Relaxed point defects in MgZnS2 (I-42d)

Each is one defect in a periodic cell, named by the atoms that it adds and removes. Nearby atoms may have rearranged, and its site needn't be the most stable one. Unless it was free, the lattice is the bulk crystal's, which may come from another functional.

Zn in place of one S atom (Mg12S23Zn13, charge +4), relaxed in r2SCAN:
48
Lattice="2.769 -8.3069 -5.5037 2.769 8.3069 -5.5037 8.3069 -2.769 5.5037" pbc="T T T"
Mg 5.511 -2.739 -8.257
Mg 5.252 3.055 -7.962
Zn 8.57 -0.282 -7.712
S 4.128 -4.244 -6.898
S 6.877 -1.35 -6.786
S 4.159 1.296 -6.849
Zn 5.839 -5.118 -5.797
Zn 5.535 0.043 -5.453
Mg 8.28 2.775 -5.465
Zn 11.075 0.01 -5.436
Zn 5.511 5.329 -5.436
Mg 8.297 -2.759 -5.348
S 4.254 -1.396 -4.165
S 9.783 -1.331 -4.091
S 6.855 1.379 -4.085
S 4.191 4.109 -4.065
S 6.811 -4.187 -4.034
S 12.332 -4.127 -4.041
Mg 2.739 0.024 -3.029
Zn 10.849 2.618 -2.978
Zn 5.736 2.907 -2.857
Zn 5.52 -2.696 -2.759
Mg 8.352 -5.528 -2.713
Zn 11.021 -2.712 -2.708
Mg 8.335 0.022 -2.698
Mg 8.275 5.524 -2.734
S 9.615 -9.548 -1.411
S 9.686 -4.043 -1.362
S 6.922 -1.468 -1.399
S 6.954 -6.942 -1.304
S 4.186 -4.03 -1.348
S 1.45 -1.407 -1.328
S 4.1 1.39 -1.31
S 9.715 1.537 -1.333
S 6.892 4.119 -1.309
Mg 10.593 5.202 -0.359
Zn 2.897 -0.137 -0.192
Mg 11.094 -5.49 -0.047
Zn 8.288 -2.77 -0.05
Mg 5.79 0.036 0.041
Mg 11.034 -0.022 0.004
Zn 8.298 2.798 0.049
S 9.634 -6.866 1.345
S 9.53 -1.355 1.33
S 6.961 -4.087 1.371
S 4.001 -1.275 1.413
S 7.056 1.442 1.436
Zn 8.312 -0.019 2.742

Zn in place of one S atom (Mg12S23Zn13, charge -2), relaxed in r2SCAN:
48
Lattice="2.769 -8.3069 -5.5037 2.769 8.3069 -5.5037 8.3069 -2.769 5.5037" pbc="T T T"
Mg 5.606 -2.679 -8.342
Mg 5.896 2.399 -8.243
Zn 7.874 0.499 -7.705
S 4.208 -4.156 -6.995
S 4.171 1.223 -6.85
S 6.921 -1.44 -6.713
Mg 2.804 2.765 -5.561
Zn 5.547 -5.542 -5.455
Mg 2.84 -2.855 -5.473
Mg 8.437 -2.813 -5.467
Zn 5.518 -0.087 -5.451
Zn 4.479 -7.323 -4.426
S 12.249 -4.26 -4.178
S 6.921 1.347 -4.195
S 4.261 4.194 -4.233
S 6.977 -4.078 -4.066
S 4.205 -1.4 -4.055
S 9.878 -1.413 -4.1
Zn 5.61 2.793 -2.908
Mg 8.321 -0.064 -2.789
Mg 8.298 -5.587 -2.726
Zn 11.093 -2.853 -2.708
Zn 5.581 -2.79 -2.734
Mg 2.745 0.063 -2.715
S 9.661 -9.638 -1.54
S 1.322 -1.506 -1.512
S 4.258 1.556 -1.547
S 6.963 4.1 -1.496
S 4.181 -4.064 -1.364
S 9.697 1.429 -1.445
S 9.706 -4.135 -1.307
S 6.913 -1.439 -1.336
S 7.128 -7.035 -1.176
Mg 5.597 -5.541 -0.062
Zn 2.769 -2.671 -0.094
Zn 8.241 2.709 -0.095
Mg 10.9 5.431 -0.093
Zn 8.314 -2.776 0.003
Mg 5.412 0.053 -0.043
Zn 8.527 -8.384 0.068
S 9.624 -1.35 1.339
S 3.847 -1.181 1.333
S 6.949 1.367 1.318
S 6.999 -4.145 1.365
S 9.846 -7.101 1.479
Zn 8.374 -5.647 2.634
Mg 5.41 -2.64 2.562
Zn 8.33 0.052 2.726

Zn in place of one S atom (Mg12S23Zn13, charge -4), loosely relaxed in r2SCAN:
48
Lattice="2.769 -8.3069 -5.5037 2.769 8.3069 -5.5037 8.3069 -2.769 5.5037" pbc="T T T"
Mg 5.656 -2.668 -8.395
S 4.078 -3.936 -7.063
S 4.247 1.25 -6.92
S 6.946 -1.383 -6.785
Mg 8.451 -2.782 -5.541
Zn 5.477 -0.101 -5.457
Mg 2.807 2.629 -5.524
Mg 2.771 -2.708 -5.402
Zn 5.199 -5.105 -5.255
Zn 4.913 -7.332 -4.821
S 4.236 4.115 -4.257
S 12.333 -4.203 -4.231
S 6.958 1.31 -4.217
S 9.854 -1.406 -4.098
S 6.978 -3.855 -4.007
S 4.104 -1.244 -3.945
Mg 3.316 -5.978 -3.243
Zn 5.717 2.817 -2.94
Zn 11.123 2.495 -2.832
Zn 5.375 -8.091 -2.712
Mg 8.198 -5.516 -2.742
Zn 11.149 -2.831 -2.728
Mg 8.228 -0.146 -2.726
Zn 5.503 -2.652 -2.648
Mg 2.587 0.277 -2.151
S 9.699 -9.641 -1.501
S 4.186 -4.222 -1.502
S 1.266 -1.698 -1.474
S 4.339 1.806 -1.535
S 9.661 1.301 -1.389
S 7.065 4.053 -1.415
S 7.068 -7.071 -1.257
S 9.666 -4.039 -1.337
S 6.785 -1.349 -1.182
Zn 2.805 -2.874 -0.159
Mg 5.592 -5.583 -0.091
Zn 8.462 -8.375 0.028
Zn 8.273 -2.699 0.026
Zn 8.266 2.637 -0.007
Mg 4.84 0.265 0.285
S 7.108 -4.3 1.318
S 9.782 -7.091 1.401
S 4.086 -1.772 1.4
S 6.838 1.394 1.352
S 9.602 -1.369 1.466
Mg 5.688 -2.895 2.664
Zn 8.261 0.113 2.728
Mg 8.327 -2.779 5.461

Zn in place of one S atom (Mg12S23Zn13, charge +1, atomic moments summing to 0.5 μB), relaxed in r2SCAN:
48
Lattice="2.769 -8.3069 -5.5037 2.769 8.3069 -5.5037 8.3069 -2.769 5.5037" pbc="T T T"
Mg 5.588 -2.731 -8.353
Mg 5.456 2.83 -8.055
Zn 8.354 -0.163 -7.9
S 4.098 -4.138 -7.054
S 4.167 1.229 -6.846
S 6.901 -1.458 -6.745
Zn 5.527 -5.425 -5.863
Zn 5.551 -0.052 -5.451
Mg 2.775 2.749 -5.507
Mg 8.351 2.752 -5.462
Mg 8.319 -2.917 -5.417
Zn 11.113 -0.057 -5.435
S 12.427 -4.098 -4.183
S 4.272 4.152 -4.178
Zn 4.706 -6.967 -4.126
S 6.74 -4.31 -4.136
S 4.23 -1.437 -4.131
S 9.778 -1.439 -4.118
S 6.876 1.352 -4.138
Mg 8.312 -5.607 -2.767
Zn 5.544 -2.802 -2.772
Zn 11.085 -2.803 -2.752
Mg 2.782 -0.003 -2.813
Zn 5.604 2.785 -2.816
Mg 8.331 -0.026 -2.749
S 4.196 1.468 -1.484
S 9.683 -9.55 -1.445
S 9.681 -4.108 -1.412
S 1.433 -1.468 -1.406
S 6.92 -1.497 -1.402
S 9.735 1.456 -1.401
S 6.952 4.081 -1.414
S 6.993 -7.028 -1.283
S 4.203 -4.083 -1.331
Mg 5.541 0.006 -0.058
Zn 8.351 2.78 -0.058
Mg 11.075 -5.549 -0.027
Zn 8.319 -2.789 -0.039
Zn 2.795 -2.747 0.006
S 9.605 -1.399 1.341
S 7.004 1.41 1.283
S 9.678 -6.972 1.396
S 7.033 -4.139 1.383
S 4.022 -1.29 1.391
Zn 8.29 0.018 2.639
Zn 8.333 -5.548 2.726
Mg 5.527 -2.737 2.705
Mg 8.225 -2.806 5.287

Zn in place of one S atom (Mg12S23Zn13, charge -1, atomic moments summing to 0.4 μB), relaxed in r2SCAN:
48
Lattice="2.769 -8.3069 -5.5037 2.769 8.3069 -5.5037 8.3069 -2.769 5.5037" pbc="T T T"
Mg 5.615 -2.686 -8.344
Mg 5.846 2.444 -8.156
Zn 7.892 0.429 -7.638
S 4.174 -4.153 -7.037
S 4.166 1.207 -6.834
S 6.905 -1.45 -6.688
Zn 5.488 -5.587 -5.715
Mg 2.8 -2.867 -5.493
Mg 2.81 2.77 -5.544
Mg 8.374 -2.879 -5.431
Zn 5.502 -0.093 -5.417
Zn 11.233 -0.072 -5.396
Zn 4.622 -7.277 -4.343
S 12.35 -4.165 -4.193
S 6.911 1.348 -4.172
S 4.278 4.203 -4.224
S 6.843 -4.215 -4.127
S 4.19 -1.443 -4.077
S 9.833 -1.444 -4.096
Zn 5.622 2.817 -2.893
Zn 5.558 -2.828 -2.76
Mg 8.323 -0.059 -2.767
Mg 2.755 0.036 -2.768
Mg 8.269 -5.611 -2.748
Zn 11.084 -2.854 -2.71
S 4.26 1.522 -1.58
S 9.661 -9.574 -1.512
S 1.367 -1.503 -1.497
S 6.965 4.11 -1.472
S 6.91 -1.486 -1.374
S 9.715 1.435 -1.436
S 9.682 -4.153 -1.343
S 4.197 -4.082 -1.329
S 7.083 -7.017 -1.152
Zn 2.802 -2.673 -0.069
Mg 5.461 0.037 -0.079
Zn 8.314 2.766 -0.091
Mg 5.615 -5.507 0.033
Zn 8.32 -2.779 -0.005
S 9.617 -1.35 1.334
S 3.87 -1.144 1.334
S 6.969 1.411 1.273
S 7.022 -4.106 1.416
S 9.83 -7.108 1.493
Mg 5.411 -2.611 2.611
Zn 8.379 -5.638 2.659
Zn 8.299 0.064 2.667
Mg 8.217 -2.801 5.321

Zn in place of one S atom (Mg12S23Zn13, charge -3, atomic moments summing to 0.4 μB), relaxed in r2SCAN:
48
Lattice="2.769 -8.3069 -5.5037 2.769 8.3069 -5.5037 8.3069 -2.769 5.5037" pbc="T T T"
Mg 5.643 -2.662 -8.377
Zn 7.954 0.264 -8.159
S 4.116 -3.972 -7.053
S 4.26 1.263 -6.916
S 6.916 -1.398 -6.743
Mg 8.44 -2.788 -5.517
Mg 2.843 2.677 -5.525
Mg 2.802 -2.748 -5.407
Zn 5.484 -0.083 -5.431
Zn 5.136 -5.055 -5.14
Zn 4.632 -7.267 -4.787
S 12.344 -4.186 -4.227
S 6.924 1.322 -4.166
S 4.273 4.115 -4.18
S 9.866 -1.403 -4.12
S 6.999 -3.937 -4.004
S 4.131 -1.279 -3.944
Mg 3.233 -5.864 -3.101
Zn 11.072 2.525 -2.862
Mg 8.292 -0.115 -2.763
Zn 5.625 2.726 -2.809
Mg 8.285 -5.525 -2.711
Zn 11.158 -2.805 -2.739
Zn 5.523 -2.709 -2.68
Mg 2.611 0.173 -2.298
S 9.641 -9.637 -1.567
S 1.283 -1.722 -1.497
S 4.186 -4.161 -1.429
S 9.672 1.327 -1.38
S 4.276 1.635 -1.367
S 7.017 4.066 -1.442
S 7.044 -7.07 -1.314
S 9.719 -4.047 -1.323
S 6.901 -1.422 -1.254
Mg 5.58 -5.613 -0.091
Zn 2.805 -2.827 -0.091
Zn 8.445 -8.36 -0.012
Zn 8.296 2.694 -0.036
Zn 8.337 -2.751 0.057
Mg 5.383 0.054 0.054
S 7.049 -4.259 1.318
S 4.025 -1.482 1.342
S 9.732 -7.064 1.386
S 9.642 -1.367 1.441
S 6.951 1.407 1.362
Mg 5.546 -2.817 2.581
Zn 8.32 0.079 2.756
Mg 8.229 -2.857 5.299

One interstitial Zn atom (Mg24S48Zn25, charge +2), loosely relaxed in r2SCAN:
97
Lattice="-8.3069 -8.3069 -5.5037 8.3069 -8.3069 -5.5037 5.5379 -5.5379 11.0074" pbc="T T T"
S 1.467 -15.183 -9.634
Mg -0.042 -13.832 -8.258
S 1.396 -17.88 -6.851
S -4.156 -12.38 -6.871
S 1.338 -12.353 -6.896
Mg 2.567 -13.84 -5.487
Zn 5.536 -13.842 -5.504
Zn -5.504 -11.069 -5.498
Zn -0.052 -11.07 -5.497
Zn 5.545 -10.878 -5.511
S -1.287 -6.954 -4.158
S 4.203 -18.011 -4.098
S 1.255 -15.258 -4.086
S -1.314 -12.473 -4.119
S 4.234 -12.487 -4.138
S -4.215 -9.67 -4.113
S 1.292 -9.707 -4.143
S 6.863 -9.667 -4.094
S 4.236 -6.932 -4.135
Mg -2.775 -5.534 -2.938
Zn -5.636 -8.363 -2.848
Zn 0.004 -8.315 -2.767
Mg 2.796 -5.548 -2.753
Mg 2.736 -16.623 -2.725
Zn -0.042 -13.854 -2.721
Mg -2.773 -11.101 -2.747
Mg 8.328 -11.057 -2.724
Mg 2.697 -11.039 -2.697
Zn 5.522 -8.278 -2.734
Zn 5.534 -13.847 -2.534
S 4.147 -20.684 -1.37
S -1.408 -15.161 -1.356
S 1.381 -12.573 -1.37
S -1.364 -9.632 -1.386
S 4.164 -9.631 -1.385
S 1.413 -7.04 -1.4
S 6.912 -7 -1.371
S 4.123 -15.173 -1.335
S 6.945 -12.514 -1.339
S -4.12 -6.932 -1.321
S -1.422 -4.145 -1.322
Mg 5.536 -22.121 0.006
Mg 5.534 -16.628 0.033
Zn 8.329 -13.845 0.024
Mg 0 -11.116 0.015
Mg 5.521 -11.074 0.035
Mg 11.068 -11.088 0
Zn -2.771 -8.497 0.008
Zn 2.797 -8.322 0.001
Zn 8.259 -8.305 0.016
Mg 0.201 -5.539 0.013
Mg 5.529 -5.543 0.009
Zn 2.739 -13.856 0.051
S 4.045 -18.006 1.368
S 1.437 -15.25 1.389
S 7.001 -15.218 1.371
S -1.481 -12.477 1.387
S 4.06 -12.473 1.383
S 9.61 -12.451 1.378
S 1.467 -9.699 1.356
S 6.994 -9.698 1.385
S -1.464 -6.889 1.367
S 4.069 -6.931 1.38
S 1.509 -4.113 1.418
Zn 2.756 -16.625 2.746
Zn 8.272 -16.615 2.742
Zn 2.763 -11.087 2.745
Mg -0.013 -13.857 2.763
Mg 5.529 -13.852 2.756
Mg 11.066 -13.822 2.757
Zn -2.776 -11.103 2.754
Zn 8.295 -11.082 2.75
Mg 0.064 -8.356 2.795
Mg 5.529 -8.318 2.76
Zn 2.803 -5.539 2.762
S 4.138 -15.321 4.115
S 9.659 -15.297 4.11
S 1.37 -12.377 4.121
S 6.916 -12.383 4.118
S -1.412 -9.759 4.107
S 4.138 -9.784 4.127
S 9.672 -9.789 4.133
S 1.382 -6.819 4.117
S 4.156 -4.24 4.147
Mg 2.768 -13.849 5.468
Mg 8.284 -13.829 5.51
Zn -0.005 -11.054 5.457
Zn 5.535 -11.087 5.472
Zn 11.06 -11.081 5.497
Mg 2.767 -8.293 5.479
Mg 8.296 -8.323 5.502
Zn 5.529 -5.552 5.515
S 1.271 -9.657 6.846
S 6.834 -9.727 6.885
S 4.213 -6.935 6.903
Zn 5.637 -8.241 8.169
S 6.905 -7.019 9.664
